Relaxed point defects in AgPt3Sn4 (Cmce)

Each is one defect in a periodic cell, named by the atoms that it adds and removes. Nearby atoms may have rearranged, and its site needn't be the most stable one. Unless it was free, the lattice is the bulk crystal's, which may come from another functional.

One interstitial H atom (Ag4HPt12Sn16), relaxed in r2SCAN with the lattice free:
33
Lattice="8.4124 0 0 -4.2062 -7.2044 5.4724 0 -14.4674 -0.0819" pbc="T T T"
Pt 6.322 -3.454 -0.016
Sn 2.133 -15.768 1.051
Sn 4.197 -11.964 1.229
Sn 6.25 -15.613 1.304
Sn -0.028 -11.955 1.331
Sn 2.104 -8.459 1.313
Sn 6.296 -8.437 1.315
Sn -0.012 -4.712 1.309
Sn 4.207 -4.726 1.399
Pt 2.095 -18.003 2.617
Pt 6.284 -18.021 2.638
Pt -0.085 -14.421 2.649
H 1.585 -14.421 2.649
Ag 4.071 -14.421 2.649
Pt 2.095 -10.84 2.682
Pt 6.284 -10.822 2.66
Ag -0.004 -7.188 2.69
Pt 4.212 -7.188 2.69
Sn -0.028 -16.888 3.968
Sn -2.162 -13.23 3.994
Sn 4.207 -9.65 3.982
Sn 4.197 -16.879 4.07
Sn -0.012 -9.664 4.072
Sn -2.116 -5.938 4.065
Sn 2.104 -5.917 4.067
Sn 2.133 -13.075 4.247
Pt 0.007 -21.616 5.353
Pt -2.126 -18.051 5.396
Pt 2.081 -17.996 5.374
Ag -0.024 -14.395 5.409
Pt 4.213 -14.431 5.417
Pt -2.091 -10.921 5.397
Ag 4.182 -7.185 5.444
